Relaxed structures: Zr3Mn3Ge2Si

Films of Zr3Mn3Ge2Si with (10-10) faces were cut to different thicknesses. Each has the bulk's composition, and bare surfaces. Indices refer to the conventional cell of the ordered crystal (P-62m). The in-plane lattice was held at the bulk's, and all atoms relaxed.

Zr3Mn3Ge2Si (P-62m), spin-polarized, relaxed in r2SCAN (doubtful):
{"group": "P-62m", "cell": {"a": 6.762, "c": 3.808}, "sites": [["Ge", "2d", "1/3", "2/3", 0.5], ["Mn", "3g", 0, 0.762, 0.5], ["Si", "1a", 0, 0, 0], ["Zr", "3f", 0, 0.411, 0]]}

The (10-10) surface of Zr3Mn3Ge2Si (P-62m), 5.7 Å film, spin-polarized, relaxed in PBEsol:
9
Lattice="6.5576 0 0 0 3.7741 0 0 0 17.6873" pbc="T T F"
Zr 4.61 0 6.603
Ge 0.004 1.887 6.9
Mn 2.555 1.887 7.539
Zr 0.56 0 8.844
Si 3.282 0 8.844
Mn 4.772 1.887 8.844
Mn 2.555 1.887 10.148
Ge 0.004 1.887 10.787
Zr 4.61 0 11.085

The (10-10) surface of Zr3Mn3Ge2Si (P-62m), 11.3 Å film, spin-polarized, relaxed in PBEsol:
18
Lattice="6.5576 0 0 0 3.7741 0 0 0 23.3611" pbc="T T F"
Zr 4.546 0 6.67
Ge 6.542 1.887 6.797
Mn 2.513 1.887 7.635
Zr 0.558 0 8.721
Mn 4.789 1.887 8.78
Si 3.264 0 8.979
Mn 2.561 1.887 10.25
Ge 0.037 1.887 10.653
Zr 4.697 0 11.262
Zr 1.419 0 12.099
Ge 3.316 1.887 12.708
Mn 5.84 1.887 13.112
Si 6.543 0 14.382
Zr 3.837 0 14.64
Mn 1.51 1.887 14.581
Mn 5.792 1.887 15.726
Ge 3.263 1.887 16.564
Zr 1.267 0 16.691

The (10-10) surface of Zr3Mn3Ge2Si (P-62m), 11.3 Å film, spin-polarized, relaxed in r2SCAN (doubtful):
18
Lattice="6.7624 0 0 0 3.8082 0 0 0 23.3611" pbc="T T F"
Zr 4.869 0 6.495
Ge 6.743 1.904 6.752
Mn 2.571 1.904 7.37
Zr 0.586 0 8.709
Si 3.358 0 8.759
Mn 4.977 1.904 8.762
Mn 2.574 1.904 10.179
Ge 6.755 1.904 10.684
Zr 4.76 0 11.163
Zr 1.379 0 12.198
Ge 3.373 1.904 12.677
Mn 5.955 1.904 13.183
Si 6.74 0 14.602
Mn 1.596 1.904 14.6
Zr 3.968 0 14.652
Mn 5.952 1.904 15.991
Ge 3.362 1.904 16.609
Zr 1.487 0 16.866

The (10-10) surface of Zr3Mn3Ge2Si (P-62m), 17.0 Å film, spin-polarized, relaxed in PBEsol:
27
Lattice="6.5576 0 0 0 3.7741 0 0 0 29.035" pbc="T T F"
Zr 4.544 0 6.675
Ge 6.536 1.887 6.814
Mn 2.496 1.887 7.629
Zr 0.542 0 8.746
Mn 4.773 1.887 8.786
Si 3.244 0 8.968
Mn 2.536 1.887 10.236
Ge 0.02 1.887 10.688
Zr 4.679 0 11.236
Zr 1.382 0 12.147
Ge 3.307 1.887 12.655
Mn 5.851 1.887 13.188
Si 0.028 0 14.517
Zr 3.883 0 14.517
Mn 1.518 1.887 14.517
Mn 5.851 1.887 15.847
Ge 3.307 1.887 16.38
Zr 1.382 0 16.888
Zr 4.679 0 17.799
Ge 0.02 1.887 18.347
Mn 2.536 1.887 18.799
Si 3.244 0 20.067
Mn 4.773 1.887 20.249
Zr 0.542 0 20.289
Mn 2.496 1.887 21.406
Ge 6.536 1.887 22.221
Zr 4.544 0 22.36

The (10-10) surface of Zr3Mn3Ge2Si (P-62m), 22.7 Å film, spin-polarized, relaxed in PBEsol:
36
Lattice="6.5576 0 0 0 3.7741 0 0 0 34.7088" pbc="T T F"
Zr 4.542 0 6.676
Ge 6.533 1.887 6.814
Mn 2.493 1.887 7.631
Zr 0.54 0 8.745
Mn 4.77 1.887 8.787
Si 3.241 0 8.968
Mn 2.533 1.887 10.237
Ge 0.015 1.887 10.684
Zr 4.673 0 11.239
Zr 1.379 0 12.145
Ge 3.302 1.887 12.662
Mn 5.836 1.887 13.181
Si 0.016 0 14.5
Zr 3.869 0 14.539
Mn 1.524 1.887 14.521
Mn 5.817 1.887 15.824
Ge 3.292 1.887 16.419
Zr 1.365 0 16.853
Zr 4.644 0 17.856
Ge 0.013 1.887 18.29
Mn 2.539 1.887 18.885
Zr 0.591 0 20.17
Si 3.295 0 20.208
Mn 4.802 1.887 20.188
Mn 2.557 1.887 21.528
Ge 0.023 1.887 22.047
Zr 4.658 0 22.564
Zr 1.394 0 23.47
Ge 3.294 1.887 24.025
Mn 5.811 1.887 24.472
Si 6.52 0 25.741
Mn 1.491 1.887 25.922
Zr 3.818 0 25.963
Mn 5.771 1.887 27.078
Ge 3.254 1.887 27.895
Zr 1.263 0 28.033
